Relaxed structures: InNbO4

In InNbO4, every Nb atom was replaced by V or Ta. Each began in the structure of InNbO4, and the atoms and the lattice relaxed within its symmetry.

InNbO4 (Pnc2), relaxed in r2SCAN (our DFT code):
{"group": "Pnc2", "cell": {"a": 5.2, "b": 4.831, "c": 5.807}, "sites": [["In", "2a", 0, 0, 0.9886], ["Nb", "2b", 0.5, 0, 0.3615], ["O", "4c", 0.1947, 0.2097, 0.2759], ["O", "4c", 0.3434, 0.7424, 0.5581]]}

InNbO4 (Pnc2), relaxed in PBEsol (our DFT code):
{"group": "Pnc2", "cell": {"a": 5.2, "b": 4.817, "c": 5.793}, "sites": [["In", "2a", 0, 0, 0.9884], ["Nb", "2b", 0.5, 0, 0.3605], ["O", "4c", 0.1946, 0.2095, 0.2757], ["O", "4c", 0.3452, 0.7414, 0.559]]}

InNbO4 (Pnc2), relaxed in r2SCAN+D3(BJ)+SOC (our DFT code):
{"group": "Pnc2", "cell": {"a": 5.186, "b": 4.823, "c": 5.782}, "sites": [["In", "2a", 0, 0, 0.9874], ["Nb", "2b", 0.5, 0, 0.3619], ["O", "4c", 0.195, 0.2103, 0.275], ["O", "4c", 0.3425, 0.7426, 0.5595]]}

InNbO4 (Pnc2), relaxed in mBEEF (VASP):
{"group": "Pnc2", "cell": {"a": 5.193, "b": 4.839, "c": 5.862}, "sites": [["In", "2a", 0, 0, 0.9891], ["Nb", "2b", 0.5, 0, 0.3654], ["O", "4c", 0.1966, 0.2075, 0.2767], ["O", "4c", 0.343, 0.745, 0.5552]]}

InVO4 (Pnc2), relaxed in r2SCAN (our DFT code):
{"group": "Pnc2", "cell": {"a": 4.983, "b": 4.665, "c": 5.878}, "sites": [["In", "2a", 0, 0, 0.9908], ["O", "4c", 0.2053, 0.1985, 0.2806], ["O", "4c", 0.3501, 0.7394, 0.0479], ["V", "2b", 0.5, 0, 0.3705]]}

InVO4 (Pnc2), relaxed in PBEsol (our DFT code):
{"group": "Pnc2", "cell": {"a": 4.993, "b": 4.643, "c": 5.863}, "sites": [["In", "2a", 0, 0, 0.9909], ["O", "4c", 0.2045, 0.1985, 0.2805], ["O", "4c", 0.3529, 0.7412, 0.0488], ["V", "2b", 0.5, 0, 0.3688]]}

InVO4 (Pnc2), relaxed in r2SCAN+D3(BJ)+SOC (our DFT code):
{"group": "Pnc2", "cell": {"a": 4.977, "b": 4.653, "c": 5.841}, "sites": [["In", "2a", 0, 0, 0.9897], ["O", "4c", 0.205, 0.1987, 0.2801], ["O", "4c", 0.3501, 0.7396, 0.0492], ["V", "2b", 0.5, 0, 0.3701]]}

InVO4 (Pnc2), relaxed in mBEEF (VASP):
{"group": "Pnc2", "cell": {"a": 5.001, "b": 4.659, "c": 5.952}, "sites": [["In", "2a", 0, 0, 0.995], ["O", "4c", 0.205, 0.199, 0.282], ["O", "4c", 0.3512, 0.7404, 0.0452], ["V", "2b", 0.5, 0, 0.3689]]}

InTaO4 (Pnc2), relaxed in r2SCAN (our DFT code):
{"group": "Pnc2", "cell": {"a": 5.237, "b": 4.804, "c": 5.773}, "sites": [["In", "2a", 0, 0, 0.9904], ["O", "4c", 0.1922, 0.2095, 0.2783], ["O", "4c", 0.3483, 0.7409, 0.5593], ["Ta", "2b", 0.5, 0, 0.3528]]}

InTaO4 (Pnc2), relaxed in r2SCAN+D3(BJ)+SOC (our DFT code):
{"group": "Pnc2", "cell": {"a": 5.223, "b": 4.795, "c": 5.752}, "sites": [["In", "2a", 0, 0, 0.9894], ["O", "4c", 0.1924, 0.21, 0.2775], ["O", "4c", 0.3475, 0.7411, 0.5604], ["Ta", "2b", 0.5, 0, 0.3531]]}

InVO4 (Pnc2), held on the lattice of InNbO4, relaxed in r2SCAN (our DFT code):
{"group": "Pnc2", "cell": {"a": 5.2, "b": 4.831, "c": 5.808}, "sites": [["In", "2a", 0, 0, 0.9951], ["O", "4c", 0.2076, 0.1927, 0.2841], ["O", "4c", 0.3519, 0.7391, 0.0421], ["V", "2b", 0.5, 0, 0.3707]]}

InVO4 (Pnc2), held on the lattice of InNbO4, relaxed in PBEsol (our DFT code):
{"group": "Pnc2", "cell": {"a": 5.2, "b": 4.817, "c": 5.793}, "sites": [["In", "2a", 0, 0, 0.9948], ["O", "4c", 0.2069, 0.1923, 0.2843], ["O", "4c", 0.3545, 0.7408, 0.0429], ["V", "2b", 0.5, 0, 0.3691]]}

InVO4 (Pnc2), held on the lattice of InNbO4, relaxed in r2SCAN+D3(BJ)+SOC (our DFT code):
{"group": "Pnc2", "cell": {"a": 5.186, "b": 4.823, "c": 5.782}, "sites": [["In", "2a", 0, 0, 0.9938], ["O", "4c", 0.2073, 0.1929, 0.2838], ["O", "4c", 0.3518, 0.7393, 0.0432], ["V", "2b", 0.5, 0, 0.3705]]}

InVO4 (Pnc2), held on the lattice of InNbO4, relaxed in mBEEF (VASP):
{"group": "Pnc2", "cell": {"a": 5.193, "b": 4.84, "c": 5.862}, "sites": [["In", "2a", 0, 0, 0.9995], ["O", "4c", 0.2079, 0.1931, 0.2851], ["O", "4c", 0.3514, 0.7399, 0.0395], ["V", "2b", 0.5, 0, 0.3697]]}
